Relaxed structures: amorphous Ti62Bi24Ta14 oxide

A learned potential made each cell by melting and quenching, and DFT then relaxed it at 0 K.

A cell of the glass, with its volume free (Bi8O64Ta4Ti21), relaxed in r2SCAN+rVV10:
97
Lattice="10.8199 0 0 0 10.8199 0 0 0 10.8199" pbc="T T T"
O 4.371 0.247 0.071
O 9.316 1.942 0.174
O 0.856 0.189 0.448
Ta 8.641 8.73 0.556
O 5.237 5.678 0.926
O 4.93 8.625 1.203
O 4.747 2.655 1.309
Ta 3.962 6.911 1.397
O 7.52 3.115 1.5
O 10.278 8.811 1.491
O 7.829 7.394 1.624
Ti 8.143 1.284 1.699
O 7.897 10.236 1.723
O 2.555 9.335 1.839
O 0.404 3.606 1.903
Bi 3.46 0.628 2.109
Ti 0.915 9.853 2.093
Bi 8.365 5.241 2.372
O 10.678 6.345 2.554
O 2.748 5.988 2.652
Ti 5.966 3.032 2.779
O 1.273 0.703 2.925
O 9.544 1.452 2.904
Ti 1.015 4.968 2.953
Bi 6.369 8.851 3.098
O 6.886 1.387 3.191
Ti 0.419 2.291 3.272
O 4.807 7.131 3.379
O 6.524 4.582 3.455
O 4.806 10.487 3.461
O 2.053 3.263 3.677
Ti 10.048 7.737 3.723
O 0.656 9.029 3.817
O 8.679 8.91 3.922
O 4.717 2.354 4.05
O 10.542 4.256 4.251
O 8.738 6.277 4.366
Ta 3.468 6.421 4.599
Bi 8.626 0.147 4.772
Ti 5.459 0.896 4.8
O 1.883 5.379 4.88
O 6.65 10.007 5.089
O 0.617 1.955 5.23
O 10.811 7.213 5.342
O 2.903 8.017 5.32
Ti 1.641 3.528 5.508
Ti 9.872 5.434 5.673
Ti 1.27 8.809 5.731
O 6.967 1.644 5.79
O 4.357 5.514 5.956
O 8.42 4.279 6.103
O 10.267 9.902 6.058
O 1.883 10.546 6.144
O 4.649 0.122 6.321
Bi 6.608 5.759 6.378
O 2.988 2.84 6.53
Ti 0.174 0.678 6.625
O 9.394 1.611 6.717
O 0.313 4.253 6.775
O 5.663 8.005 6.86
Ti 6.084 9.658 6.877
Ti 7.866 2.704 6.963
O 5.999 3.725 7.112
O 9.359 6.44 7.355
O 1.189 8.18 7.464
O 7.86 9.909 7.563
Ti 4.205 3.714 7.729
Bi 3.125 0.343 7.9
Bi 9.906 8.527 7.979
O 2.435 4.65 8.344
O 0.496 0.266 8.359
O 7.139 6.006 8.508
O 7.637 1.801 8.64
Ti 0.734 4.147 8.618
Bi 3.121 6.899 8.667
O 5.678 10.504 8.654
O 8.971 3.836 8.764
O 4.663 5.207 8.822
O 4.222 2.318 8.908
O 3.468 9.247 8.987
Ti 7.589 0.01 9.166
Ti 9.024 5.711 9.165
O 0.771 2.554 9.493
O 0.028 5.55 9.498
O 5.167 7.414 9.76
O 9.124 7.538 9.943
O 6.164 3.602 10.019
Ti 6.053 5.569 9.954
O 9.243 10.326 9.955
Ti 10.737 1.008 10.07
Ti 7.978 3.107 10.226
Ta 5.028 9.291 10.15
O 6.985 9.306 10.321
Ti 5.225 1.995 10.519
O 7.988 5.11 10.706
O 6.884 1.213 10.805
O 2.747 6.879 10.804

A cell of the glass, with its volume free (Bi9O68Ta5Ti21), relaxed in r2SCAN+rVV10:
103
Lattice="11.0078 0 0 0 11.0078 0 0 0 11.0078" pbc="T T T"
O 7.375 4.048 0.243
O 9.983 3.394 0.32
O 0.399 9.633 0.277
Ti 9.867 10.671 0.262
O 6.505 7.84 0.499
O 3.342 8.472 0.811
Bi 4.795 6.46 0.857
O 8.455 9.704 0.95
Ti 3.716 10.327 0.976
Ti 0.079 2.329 1.183
Ti 3.419 2.731 1.186
O 4.736 3.934 1.156
O 4.451 1.168 1.296
O 1.605 3.478 1.354
O 5.617 10.151 1.414
O 7.159 1.825 1.63
O 10.193 0.706 1.806
Bi 1.078 8.344 1.896
Ti 7.138 8.862 1.946
Ta 6.698 3.794 2.017
O 2.384 10.646 2.185
O 6.248 5.662 2.342
O 0.543 6.146 2.363
Ti 5.962 0.797 2.5
Ti 1.068 4.592 2.927
O 10.8 2.973 3.044
O 8.288 4.288 2.963
O 10.371 9.092 3.12
O 2.953 2.12 3.189
O 7.928 7.701 3.173
O 5.452 8.033 3.158
O 5.696 2.8 3.376
O 2.762 4.841 3.508
O 6.907 10.304 3.455
Ti 2.773 0.399 3.834
Bi 9.846 0.031 3.897
O 4.773 0.392 4.004
Ti 9.491 3.642 4.133
Ti 6.453 6.542 4.124
O 3.404 9.37 4.251
O 0.978 0.471 4.448
O 8.404 2.096 4.425
Ta 5.278 9.513 4.468
O 0.025 4.909 4.593
Bi 9.662 7.664 4.635
Bi 4.085 3.538 4.683
O 5.135 5.459 4.661
Bi 2.788 7.052 4.755
O 7.924 5.967 5.282
O 0.92 7.929 5.382
O 5.954 7.856 5.55
O 9.009 9.521 5.612
O 3.057 0.762 5.888
O 0.966 2.741 6.051
O 9.492 3.638 6.061
Ti 7.993 2.144 6.202
O 2.2 5.421 6.173
Ti 1.308 0.985 6.31
O 6.391 1.236 6.368
Ti 0.401 4.451 6.419
O 5.001 9.863 6.392
O 7.088 3.747 6.693
O 0.445 10.385 6.75
O 9.329 1.007 6.803
O 3.127 7.82 6.831
Ti 8.375 5.134 6.881
Ti 4.766 0.737 6.999
Ti 5.061 7.983 7.211
Ti 0.954 8.539 7.163
O 10.203 5.68 7.265
O 4.725 6.026 7.346
Ta 9.448 10.183 7.459
O 4.069 2.611 7.575
O 10.225 8.361 7.598
Ta 2.835 5.937 8.011
O 7.4 6.044 8.118
O 1.657 1.331 8.25
O 1.411 4.316 8.193
O 7.84 10.216 8.349
O 1.225 6.983 8.389
Bi 5.744 4.315 8.523
O 4.874 0.209 8.635
O 6.054 8.344 8.648
O 1.801 9.423 8.644
Ti 2.713 2.933 8.756
O 8.956 3.906 8.761
O 3.564 4.643 9.242
O 10.437 10.593 9.189
O 6.823 2.159 9.33
O 3.582 7.287 9.375
Ti 1.212 0.06 9.54
Bi 10.576 5.973 9.561
Ti 7.132 7.187 9.68
Bi 6.631 0.078 9.886
O 8.91 7.241 9.988
Ti 2.34 8.338 10.104
Ta 8.428 2.895 10.186
O 5.939 5.85 10.167
O 8.827 1.02 10.445
O 3.107 2.385 10.413
O 2.877 10.508 10.428
O 0.666 1.236 10.85
O 1.118 7.22 10.917

A cell of the glass, with its volume free (Bi7O65Ta5Ti21), relaxed in r2SCAN+rVV10:
98
Lattice="10.8022 0 0 0 10.8022 0 0 0 10.8022" pbc="T T T"
O 8.589 0.893 0.135
Ti 2.637 7.019 0.111
O 2.232 1.998 0.175
O 6.431 7.205 0.589
O 9.175 3.557 0.652
Bi 5.321 4.31 0.68
O 3.662 8.513 0.867
O 6.64 2.506 1.107
O 9.551 9.349 1.174
O 10.207 6.143 1.313
O 1.246 8.311 1.352
Ti 5.461 1.056 1.572
O 2.301 6.08 1.755
O 6.755 10.526 1.828
Ti 8.678 10.734 1.773
Ti 2.657 1.564 1.873
O 4.232 2.617 1.877
O 3.874 0.055 2.024
O 7.167 5.049 2.222
Ti 2.615 9.39 2.177
Ta 6.641 6.852 2.397
O 1.466 0.105 2.537
O 9.849 1.264 2.508
Ti 0.694 6.718 2.455
O 4.83 6.325 2.91
O 1.735 2.527 3.103
Bi 8.64 3.693 3.096
O 5.829 8.551 3.135
O 8.285 7.484 3.255
O 5.667 1.085 3.626
Bi 3.01 4.563 3.609
O 0.848 5.234 3.625
O 3.011 8.429 3.617
Ti 0.363 1.284 3.769
O 0.324 7.923 3.78
O 8.222 10.497 3.819
Ti 6.36 10.136 3.95
O 7.064 3.248 4.493
Ta 4.524 7.614 4.513
O 10.431 2.87 4.552
O 9.147 5.341 4.694
O 6.414 6.557 4.837
O 4.161 2.906 4.977
O 4.832 9.595 5.024
O 10.628 10.721 4.999
O 3.411 6.178 5.122
Ta 8.17 7.017 5.117
Ta 5.87 2.117 5.258
Ta 0.177 4.564 5.396
O 1.953 3.92 5.554
Ti 0.57 8.069 5.555
O 7.296 8.9 5.583
Ti 8.914 10.436 5.563
O 6.447 0.377 5.916
O 9.575 8.46 6.043
O 2.073 1.283 6.05
O 8.78 1.488 6.109
O 0.635 6.366 6.099
O 4.712 7.827 6.538
O 1.88 8.835 6.48
Ti 3.037 2.692 6.603
Ti 5.697 9.419 6.763
O 10.222 4.204 7.094
O 8.363 6.528 7.101
O 5.045 2.421 7.162
O 7.345 3.878 7.179
Bi 3.218 6.485 7.526
O 8.644 10.281 7.542
Bi 1.72 10.728 7.712
Ti 8.762 1.339 7.844
O 5.04 5.36 7.756
O 2.623 4.063 7.915
Ti 8.758 4.781 7.924
Ti 8.503 8.376 7.884
O 4.739 10.386 8.029
O 10.653 1.096 8.248
Ti 5.843 3.92 8.234
O 6.722 8.559 8.242
O 3.018 1.655 8.461
Ti 4.888 1.233 8.912
O 6.904 1.622 8.866
O 9.083 2.884 9.009
O 9.474 8.366 9.326
O 3.91 7.472 9.433
O 9.229 5.634 9.469
O 4.628 3.097 9.698
Ti 2.622 3.566 9.661
O 6.878 4.239 9.829
O 1.143 7.229 9.931
O 0.775 3.896 10.059
O 0.772 10.182 10.147
Bi 5.406 8.775 10.25
Bi 0.016 1.596 10.399
Ti 7.788 2.559 10.362
O 3.191 5.124 10.407
O 5.037 0.579 10.593
Ti 0.01 8.695 10.646
Ti 10.186 4.909 10.753

A cell of the glass, with its volume free (Bi9O68Ta5Ti21), relaxed in r2SCAN+rVV10:
103
Lattice="11.0424 0 0 0 11.0424 0 0 0 11.0424" pbc="T T T"
O 6.964 0.893 0.039
Ta 3.552 7.185 0.149
Bi 8.544 5.159 0.162
Ti 10.451 8.163 0.229
O 6.273 9.391 0.216
Bi 4.827 0.001 0.316
O 3.133 5.284 0.294
O 3.249 9.175 0.282
O 6.822 6.437 0.554
O 4.622 2.604 0.697
O 9.005 10.965 0.972
Bi 1.572 1.714 1.099
O 1.742 7.406 1.067
Ti 1.138 5.463 1.256
O 10.547 6.26 1.622
O 4.595 7.105 1.692
O 1.245 10.575 1.835
Ti 7.734 1.099 1.926
O 0.91 3.763 2.12
O 10.303 8.758 2.082
Ti 2.328 9.158 2.103
O 10.787 1.439 2.263
O 5.943 1.039 2.412
O 8.44 2.745 2.409
O 8.039 5.526 2.362
Ti 6.262 6.483 2.425
Ti 10.314 10.571 2.44
O 5.863 4.242 2.522
O 3.015 2.313 2.637
O 3.861 9.858 2.738
Ti 5 2.679 2.911
O 2.314 5.618 2.996
O 6.797 8 3.016
O 8.483 0.068 3.312
Ti 10.501 2.855 3.439
Bi 9.643 6.972 3.449
Ti 2.352 3.847 3.703
Ta 7.614 4.042 3.73
O 1.722 8.398 3.673
O 9.628 4.519 3.902
O 10.721 10.363 4.2
O 6.431 2.635 4.326
Bi 5.238 9.259 4.283
O 4.026 3.386 4.447
O 6.782 5.757 4.43
O 0.952 3.144 4.597
Ta 2.342 6.808 4.645
O 4.163 7.391 4.553
O 9.782 1.924 4.749
O 0.267 6.388 4.811
Ta 9.178 0.057 5.235
O 2.509 5.088 5.51
O 8.355 9.393 5.575
O 8.005 3.934 5.709
O 3.768 10.223 5.791
Bi 1.616 9.934 5.877
O 7.73 0.967 6.061
Bi 10.621 4.69 6.064
Ti 7.049 5.689 6.238
O 2.103 7.83 6.331
Ti 6.902 2.492 6.401
O 5.191 1.749 6.653
O 8.903 6.072 6.724
O 6.531 7.418 6.717
Bi 3.763 3.635 6.754
O 5.725 4.578 6.763
O 6.078 10.109 6.844
O 10.348 11.01 6.758
Ti 7.453 8.925 7.141
O 2.76 1.001 7.41
Ta 4.576 0.062 7.466
Bi 3.786 7.354 7.817
O 1.122 3.298 7.88
O 9.461 8.615 7.918
O 0.168 5.821 7.95
O 1.176 9.776 8.025
O 7.442 2.571 8.163
O 3.045 5.24 8.397
Ti 9.588 6.891 8.363
O 3.765 9.583 8.487
Ti 10.418 10.479 8.52
Ti 1.73 1.646 8.774
Ti 1.349 4.767 8.932
O 7.09 9.073 8.973
O 5.247 0.71 9.199
O 0.106 1.032 9.152
O 5.081 3.486 9.188
O 8.783 10.936 9.159
O 7.938 6.491 9.253
O 2.414 7.599 9.476
Ti 2.142 9.571 9.601
Ti 6.521 2.371 9.678
O 4.991 7.189 9.861
O 2.416 2.964 10
O 2.477 0.315 10.092
O 10.363 6.856 10.071
Ti 6.781 7.74 10.225
O 0.25 9.478 10.313
Ti 3.968 3.74 10.564
Ti 7.925 10.273 10.597
O 0.661 4.791 10.679
O 7.311 3.496 10.8
O 8.653 8.533 11.008

A cell of the glass, with its volume free (Bi7O65Ta5Ti21), relaxed in r2SCAN+rVV10:
98
Lattice="10.6046 0 0 0 10.6046 0 0 0 10.6046" pbc="T T T"
Bi 10.526 0.888 0.151
Ti 10.172 8.217 0.298
O 8.684 5.013 0.374
O 3.736 5.983 0.536
O 0.884 6.59 0.543
O 7.892 1.658 0.553
Ta 2.61 7.478 0.885
O 9.298 9.761 1.012
O 2.817 1.045 1.109
O 0.946 3.112 1.077
O 3.642 3.35 1.166
O 6.376 3.619 1.285
O 6.299 6.201 1.254
O 3.767 8.909 1.296
O 6.269 9.685 1.273
O 8.831 7.236 1.375
Ta 4.921 4.825 1.522
O 1.07 8.81 1.477
Ti 4.574 10.541 1.501
Ti 7.347 2.171 2.201
Ti 2.137 2.593 2.341
Ti 8.837 5.284 2.365
O 5.67 1.28 2.487
Bi 7.903 9.215 2.574
O 10.566 5.458 2.666
O 8.57 3.494 2.84
O 2.701 6.957 2.912
O 8.313 0.784 3.012
O 1.185 1.2 3.095
O 4.708 5.12 3.328
O 3.893 10.471 3.265
Bi 1.754 9.584 3.407
O 2.012 4.082 3.533
O 5.983 7.664 3.681
O 3.727 2.484 3.869
Ti 1.262 5.807 3.903
O 8.131 6.137 3.868
Ti 4.41 6.992 4.094
Ti 4.908 1.089 4.217
Bi 9.832 1.564 4.324
O 10.31 9.969 4.328
O 0.619 7.536 4.448
O 6.423 2.301 4.678
Ti 3.359 3.839 5.044
O 8.049 8.649 5.091
O 2.942 5.728 5.219
Ti 7.112 6.882 5.205
O 5.691 10.144 5.163
O 0.284 5.02 5.331
O 3.547 8.353 5.255
Ti 9.981 8.455 5.335
O 5.339 6.516 5.704
O 8.315 0.59 5.761
O 3.472 0.756 5.822
O 8.89 3.053 6.093
Ti 6.761 3.249 6.132
O 7.414 5.074 6.139
O 4.895 3.747 6.325
Ti 7.168 9.917 6.328
O 2.354 3.128 6.366
Ta 9.412 4.931 6.446
O 9.207 6.914 6.5
Ti 4.246 9.76 6.494
Ti 3.31 6.905 6.691
O 0.272 1.322 6.819
O 10.443 9.041 6.992
O 7.081 7.956 7.235
Ta 2.145 1.341 7.289
O 1.708 7.164 7.298
Ti 9.002 1.448 7.426
O 2.41 10.002 7.499
O 4.333 8.207 7.605
O 5.715 10.291 7.57
O 7.165 2.257 7.657
O 8.371 10.164 7.948
O 4.226 5.797 7.997
Ti 9.052 8.206 8.042
O 3.823 1.95 8.182
Ti 4.049 3.946 8.155
O 9.812 4.623 8.176
Ti 5.755 7.05 8.267
Ti 1.354 8.66 8.417
O 6.968 5.764 9.039
O 10.393 7.361 9.033
O 9.473 1.904 9.107
O 1.747 1.411 9.271
O 2.556 3.895 9.266
O 5.072 3.567 9.584
O 0.191 9.657 9.59
O 2.493 8.161 9.69
Bi 6.713 10.127 9.695
Bi 7.455 3.415 9.81
O 5.875 7.947 9.784
O 8.303 8.276 9.783
Bi 0.527 4.704 10.099
Ta 3.422 2.114 10.181
O 4.864 0.821 10.359
Ti 7.475 6.681 10.599

A cell of the glass, with its volume free (Bi9O68Ta5Ti21), relaxed in r2SCAN+rVV10:
103
Lattice="11.3636 0 0 0 11.3636 0 0 0 11.3636" pbc="T T T"
O 5.446 4.299 0.068
Bi 2.489 9.847 0.104
O 0.819 7.115 0.272
O 7.906 10.359 0.428
Bi 7.288 5.604 0.472
O 5.764 7.148 0.518
Ti 5.915 10.464 0.476
O 1.779 1.758 0.63
Ti 6.078 2.522 0.624
O 10.159 8.818 0.63
Ta 10.416 7.071 1.118
Bi 2.283 5.724 1.275
O 4.117 10.85 1.381
O 7.7 1.486 1.51
Ti 0.372 0.641 1.562
Ti 3.295 2.254 1.679
O 0.266 5.063 1.696
O 6.933 3.815 1.901
O 8.524 6.893 1.961
O 1.322 10.667 2.009
Ti 8.29 11.106 2.021
O 10.036 0.274 2.152
O 5.17 1.818 2.186
O 2.939 3.86 2.221
O 6.375 10.748 2.392
Ti 4.745 0.054 2.961
Ti 7.896 2.628 2.959
O 9.427 3.606 2.958
Ti 11.188 3.86 3.026
O 10.698 7.337 3.016
O 0.624 2.154 3.065
O 8.607 9.661 3.311
O 3.124 1.208 3.369
Ta 8.898 7.853 3.674
O 8.29 1.013 4.152
O 6.818 2.842 4.448
O 7.398 7.152 4.439
O 4.433 10.262 4.351
Ti 1.823 1.73 4.576
O 0.031 4.652 4.582
Bi 9.697 10.911 5.075
Bi 6.796 5.08 5.228
O 2.104 3.337 5.301
O 0.532 0.609 5.35
O 9.712 8.358 5.422
O 1.947 6.576 5.525
O 5.519 0.997 5.768
Ta 7.312 1.57 5.933
Ti 4.274 10.887 6.026
Ti 0.93 5.099 6.116
O 2.84 0.865 6.199
O 7.867 10.951 6.236
O 4.905 4.972 6.301
O 2.607 9.724 6.418
O 9.441 1.629 6.6
Ti 2.674 7.823 6.644
O 10.902 6.18 6.735
O 7.313 3.425 6.76
O 11.291 9.899 6.848
Ti 1.274 11.132 6.809
Bi 3.686 3.141 6.938
Ti 10.785 8.056 6.918
O 7.114 6.269 7.015
O 5.216 10.001 7.217
O 4.194 7.236 7.339
Bi 7.124 9.122 7.406
O 0.136 3.623 7.455
O 2.334 4.769 7.579
O 1.316 7.761 7.832
Ta 5.505 5.913 8.008
O 6.918 1.444 8.054
O 0.606 0.836 8.235
Ta 10.362 2.134 8.172
O 9.725 8.121 8.35
O 5.184 3.826 8.594
Ti 7.221 3.431 8.728
O 9.117 3.528 8.701
Bi 9.48 5.837 8.815
O 6.13 7.649 8.983
Ti 1.221 4.129 9.063
O 2.681 2.747 9.2
O 7.46 10.276 9.162
O 7.153 5.191 9.303
O 9.311 0.941 9.37
O 0.367 5.766 9.363
Ti 7.451 0.661 9.575
O 4.483 5.864 9.703
O 0.161 2.804 9.829
Ti 1.303 7.442 9.762
O 2.655 11.33 9.946
O 0.707 9.127 9.96
Ti 1.531 1.33 10.126
Ti 4.094 3.981 10.227
Bi 10.106 10.043 10.197
O 2.977 7.734 10.342
O 7.232 2.597 10.39
Ti 4.948 7.629 10.379
O 2.406 4.697 10.767
O 4.848 9.457 10.775
O 5.991 0.62 10.956
O 9.508 6.16 10.997
O 0.114 0.215 11.056
O 4.191 2.394 11.356
